Relaxed structures: Pm-3m ZrIr3(100) on Fdd2 Y3Ge5(001)

3 cells of ZrIr3(100) on 1 of Y3Ge5(001), with [011] along [100]; the film is strained by +3.5% and +3.0% in the plane and −2.5% along its normal. The learned potential PET-MAD placed the film on the substrate, for up to three pairs of terminations. DFT then relaxed up to 6 Å on each side of the interface, with the rest of the substrate held and the rest of the film rigid, and the same atoms of each slab alone.

The interface (20 Ge, 27 Ir, 12 Y and 9 Zr atoms), relaxed in r2SCAN+rVV10:
68
Lattice="5.7444 0 0 -2.8722 8.6555 0 0 0 38.4" pbc="T T F"
Ge 1.438 1.596 7.444
Ge 1.439 7.066 7.442
Y 4.266 1.355 8.465
Y -1.39 7.3 8.479
Y 1.438 4.33 8.681
Ge -1.435 4.328 9.343
Ge 1.263 1.289 9.872
Ge 1.608 7.368 9.873
Ge 2.96 2.829 10.926
Ge -0.089 5.826 10.926
Y -0.036 2.88 12.007
Y 2.907 5.777 12.004
Y 2.872 0.001 12.092
Ge 0 0 12.899
Ge 2.526 3.21 13.408
Ge 0.346 5.446 13.408
Ge 4.303 1.514 14.352
Ge -1.431 7.142 14.352
Y 1.349 1.42 15.406
Y 1.523 7.237 15.406
Y 4.307 4.329 15.497
Ge 1.435 4.329 16.25
Ge 3.894 1.067 16.88
Ge -1.027 7.587 16.876
Ge -0.033 2.825 17.622
Ge 2.902 5.833 17.623
Y 0.001 0.004 19.08
Y 2.864 2.919 19.052
Y 0.008 5.745 19.052
Ge 2.873 0.005 19.865
Ge -0.005 2.877 20.074
Ge 2.877 5.787 20.075
Ir 1.46 1.425 21.379
Ir 4.288 1.424 21.381
Ir -1.436 4.332 21.405
Ir 1.436 4.332 21.393
Ir -1.415 7.241 21.38
Ir 1.412 7.24 21.379
Zr 0 0.005 23.303
Ir 2.872 0.005 23.302
Ir 0.005 2.88 23.3
Zr 2.873 2.881 23.312
Zr -0.001 5.783 23.312
Ir 2.868 5.784 23.3
Ir 1.436 1.444 25.227
Ir 4.31 1.447 25.225
Ir -1.436 4.332 25.224
Ir 1.436 4.333 25.221
Ir -1.438 7.219 25.225
Ir 1.437 7.219 25.227
Zr -0.003 0.006 27.104
Ir 2.874 0.004 27.15
Ir 0.002 2.889 27.15
Zr 2.87 2.892 27.104
Zr -0.003 5.777 27.104
Ir 2.874 5.774 27.15
Ir 1.438 1.445 29.093
Ir 4.311 1.446 29.093
Ir -1.434 4.33 29.093
Ir 1.439 4.331 29.093
Ir -1.433 7.217 29.093
Ir 1.438 7.215 29.093
Ir 2.876 0 30.91
Ir 0.004 2.885 30.91
Ir 2.876 5.771 30.91
Zr 0.002 0.007 30.953
Zr 2.874 2.892 30.953
Zr 0.002 5.777 30.953

The strained slab of Pm-3m ZrIr3(100) alone (27 Ir and 9 Zr atoms), relaxed in r2SCAN+rVV10:
36
Lattice="5.7444 0 0 -2.8722 8.6555 0 0 0 23.04" pbc="T T F"
Ir 1.435 1.452 6.787
Ir 4.307 1.452 6.79
Ir -1.437 4.337 6.787
Ir 1.435 4.337 6.79
Ir -1.437 7.222 6.79
Ir 1.436 7.222 6.787
Zr -0.001 0.01 8.588
Ir 2.871 0.009 8.565
Ir -0.001 2.894 8.565
Zr 2.871 2.895 8.588
Zr -0.001 5.781 8.588
Ir 2.871 5.779 8.565
Ir 1.435 1.452 10.528
Ir 4.307 1.453 10.531
Ir -1.437 4.337 10.528
Ir 1.435 4.338 10.531
Ir -1.438 7.223 10.531
Ir 1.435 7.222 10.528
Zr -0.004 0.012 12.393
Ir 2.872 0.009 12.439
Ir 0 2.894 12.439
Zr 2.868 2.897 12.393
Zr -0.004 5.782 12.393
Ir 2.872 5.779 12.439
Ir 1.436 1.45 14.382
Ir 4.309 1.452 14.382
Ir -1.436 4.335 14.382
Ir 1.437 4.337 14.382
Ir -1.435 7.222 14.382
Ir 1.436 7.221 14.382
Zr 0 0.012 16.241
Ir 2.874 0.006 16.198
Ir 0.002 2.891 16.198
Zr 2.872 2.897 16.241
Zr 0 5.783 16.241
Ir 2.874 5.776 16.198

The interface (20 Ge, 27 Ir, 12 Y and 9 Zr atoms), relaxed in r2SCAN+rVV10:
68
Lattice="5.7444 0 0 -2.8722 8.6555 0 0 0 38.4" pbc="T T F"
Ge 1.438 1.596 7.33
Ge 1.439 7.066 7.329
Y 4.266 1.355 8.352
Y -1.39 7.3 8.365
Y 1.438 4.33 8.568
Ge -1.435 4.328 9.229
Ge 1.263 1.289 9.759
Ge 1.608 7.368 9.759
Ge 2.96 2.829 10.812
Ge -0.089 5.826 10.812
Y -0.036 2.88 11.894
Y 2.907 5.777 11.89
Y 2.872 0.001 11.979
Ge 0 0 12.785
Ge 2.526 3.21 13.294
Ge 0.346 5.446 13.294
Ge 4.303 1.514 14.239
Ge -1.431 7.142 14.239
Y 1.356 1.423 15.306
Y 1.516 7.234 15.306
Y 4.307 4.328 15.4
Ge 1.434 4.328 16.154
Ge 3.925 1.101 16.744
Ge -1.057 7.555 16.744
Ge -0.003 2.818 17.556
Ge 2.872 5.838 17.557
Y 5.743 0.001 18.887
Y 2.854 2.916 18.858
Y 0.014 5.741 18.858
Ge 2.87 0.001 19.809
Ge -0.005 2.883 19.982
Ge 2.872 5.775 19.982
Ir 1.44 1.433 21.549
Ir 4.306 4.329 21.548
Ir 1.428 7.225 21.549
Zr 4.275 1.418 21.736
Zr -1.407 7.24 21.736
Zr 1.434 4.329 21.766
Ir 2.87 0.001 23.527
Ir 5.742 0.001 23.506
Ir -0.012 2.881 23.512
Ir 2.871 2.883 23.514
Ir -0.004 5.775 23.514
Ir 2.879 5.777 23.512
Ir 1.433 1.445 25.475
Zr 4.309 1.444 25.465
Zr 1.433 4.33 25.457
Ir 4.306 4.329 25.476
Zr -1.442 7.215 25.465
Ir 1.435 7.213 25.474
Ir 2.87 0.001 27.348
Ir 5.742 0.001 27.348
Ir -0.002 2.887 27.348
Ir 2.869 2.886 27.348
Ir -0.003 5.771 27.348
Ir 2.87 5.772 27.348
Ir 1.434 1.443 29.328
Zr 4.309 1.447 29.276
Zr 1.437 4.332 29.276
Ir 4.306 4.328 29.328
Zr -1.435 7.217 29.276
Ir 1.434 7.213 29.328
Ir 2.874 0.002 31.066
Ir 0.002 2.887 31.066
Ir 2.871 2.882 31.067
Ir -0.001 5.767 31.067
Ir 2.874 5.772 31.066
Ir 2.871 8.653 31.067

The strained slab of Pm-3m ZrIr3(100) alone (27 Ir and 9 Zr atoms), relaxed in r2SCAN+rVV10:
36
Lattice="5.7444 0 0 -2.8722 8.6555 0 0 0 23.04" pbc="T T F"
Zr 4.302 1.447 6.849
Zr 1.43 4.332 6.849
Zr -1.442 7.218 6.849
Ir 1.431 1.446 6.904
Ir 4.303 4.331 6.904
Ir 1.431 7.216 6.904
Ir 2.866 0.003 8.674
Ir 5.739 0.004 8.669
Ir -0.006 2.889 8.674
Ir 2.866 2.889 8.669
Ir -0.006 5.774 8.669
Ir 2.866 5.774 8.674
Ir 1.431 1.446 10.637
Zr 4.303 1.447 10.642
Zr 1.43 4.332 10.642
Ir 4.303 4.332 10.637
Zr -1.442 7.217 10.642
Ir 1.431 7.217 10.637
Ir 2.867 0.004 12.522
Ir 5.738 0.004 12.522
Ir -0.006 2.889 12.522
Ir 2.866 2.889 12.522
Ir -0.006 5.774 12.522
Ir 2.867 5.774 12.522
Zr 4.306 1.449 14.449
Zr 1.434 4.334 14.449
Zr -1.439 7.219 14.449
Ir 1.431 1.446 14.501
Ir 4.303 4.331 14.501
Ir 1.431 7.216 14.501
Ir 2.871 0.005 16.239
Ir 5.74 0 16.241
Ir -0.001 2.89 16.239
Ir 2.868 2.885 16.241
Ir -0.004 5.77 16.241
Ir 2.871 5.775 16.239
